Relaxed structures: Fm-3m DyH2(111) on Fm-3m TiC(100)

5 cells of DyH2(111) on 6 of TiC(100), with [1-21] along [011]; the film is strained by +0.4% and −3.4% in the plane and +0.6% along its normal. The learned potential PET-MAD placed the film on the substrate, for up to three pairs of terminations. DFT then relaxed up to 6 Å on each side of the interface, with the rest of the substrate held and the rest of the film rigid, and the same atoms of each slab alone.

The interface (36 C, 20 Dy, 40 H and 36 Ti atoms), relaxed in r2SCAN+rVV10:
132
Lattice="-6.1178 0 0 -3.0589 -9.1767 0 0 0 38.4" pbc="T T F"
C -6.119 -6.118 7.534
C -3.06 -6.118 7.534
C -6.119 -3.059 7.534
C -3.06 -3.059 7.534
C -3.06 0 7.534
C -0.001 0 7.534
Ti -7.649 -7.647 7.634
Ti -4.59 -7.647 7.634
Ti -4.59 -4.588 7.634
Ti -1.531 -4.588 7.634
Ti -4.59 -1.529 7.634
Ti -1.531 -1.529 7.634
Ti -6.119 -9.175 9.723
Ti -3.06 -9.175 9.723
C -7.649 -7.648 9.707
C -4.59 -7.648 9.707
Ti -6.119 -6.116 9.723
Ti -3.06 -6.116 9.723
C -4.59 -4.589 9.707
C -1.531 -4.589 9.707
Ti -6.119 -3.057 9.723
Ti -3.06 -3.057 9.723
C -4.59 -1.53 9.707
C -1.531 -1.53 9.707
Ti -7.648 -7.645 11.868
Ti -4.589 -7.645 11.868
C -6.118 -6.119 11.86
C -3.059 -6.119 11.86
Ti -4.589 -4.586 11.868
Ti -1.531 -4.586 11.868
C -6.118 -3.06 11.86
C -3.059 -3.06 11.86
Ti -4.589 -1.527 11.868
Ti -1.53 -1.527 11.868
C -3.059 -0.001 11.86
C 0 -0.001 11.86
Ti -3.064 -9.173 14.012
C -7.65 -7.646 14.047
C -4.588 -7.642 14.034
Ti -6.11 -6.119 14.016
Ti -3.065 -6.118 14.012
C -4.588 -4.592 14.035
C -1.533 -4.588 14.047
Ti -6.116 -3.054 14.019
Ti -3.062 -3.061 14.011
C -4.587 -1.532 14.034
C -1.529 -1.526 14.033
Ti -3.056 -0.003 14.021
Ti -7.636 -7.641 16.142
Ti -7.636 -4.595 16.141
C -6.123 -9.172 16.197
C -3.058 -9.17 16.198
Ti -4.603 -7.648 16.167
C -6.131 -6.117 16.219
C -3.051 -6.117 16.224
Ti -4.603 -4.587 16.165
C -6.122 -3.064 16.197
C -3.058 -3.067 16.199
Ti -4.59 -1.517 16.156
Ti -1.53 -1.541 16.156
Ti -3.076 -9.16 18.215
Ti -3.075 -3.074 18.213
Ti -6.103 -6.12 18.309
Ti -3.087 -6.117 18.253
Ti -6.106 -3.023 18.277
Ti -3.043 -0.038 18.28
C -4.593 -7.662 18.398
C -4.592 -4.574 18.405
C -1.518 -1.553 18.387
C -4.576 -1.506 18.393
C -7.665 -7.657 18.631
C -1.548 -4.577 18.628
H -5.832 -2.612 20.248
H -2.771 -0.443 20.247
H -5.811 -6.116 20.26
Dy -1.718 -2.421 20.842
Dy -4.777 -0.636 20.842
Dy -4.732 -7.884 20.876
Dy -7.809 -6.119 20.927
Dy -4.734 -4.349 20.878
H -2.7 -7.985 21.565
H -2.7 -4.25 21.563
H -3.833 -2.387 21.641
H -0.776 -0.67 21.642
H -6.736 -7.974 21.692
H -3.808 -6.117 21.685
H -6.738 -4.261 21.692
H -7.857 -6.118 23.148
H -1.735 -2.446 23.117
H -4.793 -0.614 23.116
H -4.769 -7.963 23.151
H -4.767 -4.273 23.151
Dy -6.838 -7.954 23.913
Dy -6.835 -4.283 23.914
Dy -3.811 -2.423 23.928
Dy -0.75 -0.637 23.928
Dy -3.824 -6.118 23.96
H -2.8 -7.958 24.655
H -5.878 -6.12 24.681
H -2.799 -4.28 24.655
H -5.867 -2.45 24.668
H -2.806 -0.611 24.668
H -6.877 -7.949 26.125
H -3.818 -6.114 26.125
H -6.877 -4.278 26.125
H -3.818 -2.443 26.125
H -0.759 -0.607 26.125
Dy -2.823 -7.951 26.893
Dy -5.881 -6.116 26.893
Dy -2.823 -4.28 26.893
Dy -5.881 -2.445 26.893
Dy -2.823 -0.61 26.893
H -4.885 -7.947 27.69
H -7.944 -6.111 27.69
H -4.885 -4.276 27.69
H -1.826 -2.441 27.69
H -4.885 -0.605 27.69
H -2.837 -7.945 29.175
H -5.896 -6.11 29.175
H -2.837 -4.274 29.175
H -5.896 -2.439 29.175
H -2.837 -0.604 29.175
Dy -4.898 -7.947 29.88
Dy -7.957 -6.112 29.88
Dy -4.898 -4.276 29.88
Dy -1.839 -2.441 29.88
Dy -4.898 -0.606 29.88
H -6.952 -7.94 30.833
H -3.893 -6.105 30.833
H -6.952 -4.269 30.833
H -3.893 -2.434 30.833
H -0.834 -0.599 30.833

The strained slab of Fm-3m DyH2(111) alone (20 Dy and 40 H atoms), relaxed in r2SCAN+rVV10:
60
Lattice="-6.1178 0 0 -3.0589 -9.1767 0 0 0 24" pbc="T T F"
H -2.706 -7.949 6.633
H -5.765 -6.113 6.633
H -2.706 -4.278 6.633
H -5.765 -2.442 6.633
H -2.706 -0.607 6.633
Dy -4.765 -7.949 7.598
Dy -7.824 -6.113 7.598
Dy -4.765 -4.278 7.598
Dy -1.706 -2.442 7.598
Dy -4.765 -0.607 7.598
H -6.835 -7.949 8.252
H -3.776 -6.114 8.252
H -6.835 -4.278 8.252
H -3.776 -2.443 8.252
H -0.717 -0.608 8.252
H -4.785 -7.954 9.742
H -7.843 -6.119 9.742
H -4.785 -4.284 9.742
H -1.726 -2.448 9.742
H -4.785 -0.613 9.742
Dy -6.853 -7.955 10.512
Dy -3.794 -6.119 10.512
Dy -6.853 -4.284 10.512
Dy -3.794 -2.449 10.511
Dy -0.735 -0.613 10.512
H -2.8 -7.953 11.295
H -5.859 -6.118 11.295
H -2.8 -4.282 11.295
H -5.859 -2.447 11.295
H -2.8 -0.612 11.295
H -6.868 -7.951 12.736
H -3.809 -6.116 12.736
H -6.868 -4.28 12.736
H -3.809 -2.445 12.736
H -0.75 -0.61 12.736
Dy -2.814 -7.954 13.504
Dy -5.873 -6.118 13.504
Dy -2.814 -4.283 13.504
Dy -5.873 -2.447 13.504
Dy -2.814 -0.612 13.504
H -4.876 -7.949 14.301
H -7.935 -6.114 14.301
H -4.876 -4.278 14.301
H -1.817 -2.443 14.301
H -4.876 -0.608 14.301
H -2.829 -7.947 15.786
H -5.888 -6.112 15.786
H -2.829 -4.277 15.786
H -5.888 -2.441 15.786
H -2.829 -0.606 15.786
Dy -4.889 -7.949 16.491
Dy -7.948 -6.114 16.491
Dy -4.889 -4.279 16.491
Dy -1.831 -2.443 16.491
Dy -4.89 -0.608 16.491
H -6.944 -7.942 17.444
H -3.885 -6.107 17.444
H -6.944 -4.272 17.444
H -3.885 -2.436 17.444
H -0.826 -0.601 17.444
